Relaxed structures: Ge0.90625Sn0.09375/Si on Si0.71875Ge0.28125(001)

Each layer is strained to the substrate's lattice, and an alloy is one quasirandom cell.

Bulk Ge0.90625Sn0.09375, strained in its (001) plane (29 Ge and 3 Sn atoms), relaxed in r2SCAN+rVV10:
32
Lattice="7.7683 0 0 0 7.7683 0 0 0 11.843" pbc="T T T"
Ge 0.017 3.91 0.762
Ge 0.035 7.749 0.777
Ge 3.855 0.053 0.869
Ge 3.868 3.831 0.855
Ge 5.847 0.01 2.243
Ge 5.846 3.872 2.248
Ge 1.922 3.89 2.272
Ge 1.922 7.762 2.266
Ge 1.925 1.924 3.694
Ge 5.842 1.938 3.718
Ge 1.936 5.843 3.688
Ge 5.827 5.827 3.706
Ge 3.867 1.919 5.149
Ge 0.028 5.844 5.145
Ge 3.851 5.842 5.138
Ge 0.016 1.918 5.15
Ge 0.101 3.873 6.531
Ge 0.019 0.005 6.623
Ge 3.777 3.889 6.55
Ge 3.867 7.754 6.64
Sn 5.836 3.941 8.033
Ge 5.841 7.727 8.044
Ge 1.929 0.019 8.125
Ge 1.924 3.856 8.107
Ge 1.869 5.818 9.525
Ge 1.939 1.942 9.639
Ge 5.925 5.918 9.604
Sn 5.81 1.869 9.728
Ge 0.031 5.843 11.104
Sn 3.877 5.838 11.109
Ge 0.1 1.935 11.212
Ge 3.769 1.931 11.235

A superlattice of the two layers (45 Ge, 48 Si and 3 Sn atoms), relaxed in r2SCAN:
96
Lattice="7.7683 0 0 0 7.7683 0 0 0 33.9188" pbc="T T T"
Ge 7.752 0.001 0.746
Ge 3.9 7.764 0.739
Ge 3.889 3.885 0.759
Ge 7.763 3.881 0.766
Ge 1.945 0.003 2.162
Ge 1.946 3.878 2.212
Ge 5.823 3.887 2.235
Ge 5.822 7.762 2.229
Ge 1.953 1.912 3.637
Ge 1.941 5.852 3.616
Ge 5.818 1.938 3.684
Ge 5.824 5.826 3.702
Ge 0.023 1.915 5.092
Ge 3.863 1.917 5.135
Ge 0.044 5.846 5.11
Ge 3.837 5.846 5.112
Ge 0.107 3.867 6.497
Ge 3.772 3.893 6.533
Ge 0.025 0.01 6.592
Ge 3.864 7.752 6.627
Sn 5.84 3.94 8.016
Ge 5.846 7.731 8.028
Ge 1.927 0.021 8.113
Ge 1.921 3.854 8.095
Ge 1.869 5.819 9.517
Ge 1.938 1.941 9.635
Ge 5.931 5.921 9.597
Sn 5.81 1.869 9.728
Ge 0.037 5.849 11.107
Sn 3.877 5.843 11.112
Ge 0.105 1.932 11.219
Ge 3.762 1.926 11.244
Ge 0.022 3.913 12.609
Ge 0.05 7.748 12.642
Ge 3.838 0.052 12.74
Ge 3.864 3.831 12.705
Ge 5.85 0.016 14.091
Ge 1.919 3.898 14.134
Ge 5.85 3.87 14.091
Ge 1.918 7.758 14.18
Ge 5.829 5.827 15.538
Ge 5.855 1.943 15.566
Ge 1.916 1.955 15.588
Ge 1.937 5.817 15.606
Ge 3.89 1.947 17.008
Ge 3.899 5.823 17.025
Ge 7.751 5.823 17.034
Ge 7.764 1.947 17.057
Si 3.889 0.004 18.412
Si 3.892 3.881 18.419
Si 7.759 3.89 18.439
Si 7.762 7.764 18.432
Si 5.821 0.001 19.774
Si 1.946 3.886 19.766
Si 5.821 3.884 19.781
Si 1.946 7.766 19.764
Si 1.943 1.942 21.117
Si 5.823 1.941 21.128
Si 1.946 5.827 21.121
Si 5.821 5.828 21.126
Si 0.001 1.942 22.471
Si 3.881 1.942 22.475
Si 0 5.827 22.47
Si 3.882 5.827 22.478
Si 0 0 23.823
Si 3.882 0 23.826
Si 0 3.884 23.822
Si 3.882 3.883 23.826
Si 1.94 0 25.176
Si 5.826 0 25.175
Si 1.94 3.884 25.176
Si 5.826 3.884 25.175
Si 1.941 1.941 26.526
Si 5.826 1.941 26.527
Si 1.941 5.826 26.526
Si 5.826 5.826 26.527
Si 0 1.941 27.878
Si 3.883 1.941 27.877
Si 0 5.826 27.877
Si 3.882 5.826 27.877
Si 0.001 3.884 29.227
Si 3.882 3.883 29.226
Si 0.001 7.767 29.23
Si 3.882 7.767 29.229
Si 1.942 3.883 30.581
Si 5.826 3.884 30.571
Si 1.942 7.767 30.584
Si 5.826 7.767 30.579
Si 1.941 1.943 31.938
Si 5.826 1.945 31.924
Si 1.942 5.823 31.937
Si 5.826 5.821 31.926
Si 3.892 1.945 33.276
Si 7.76 1.945 33.277
Si 3.89 5.821 33.276
Si 7.762 5.82 33.279
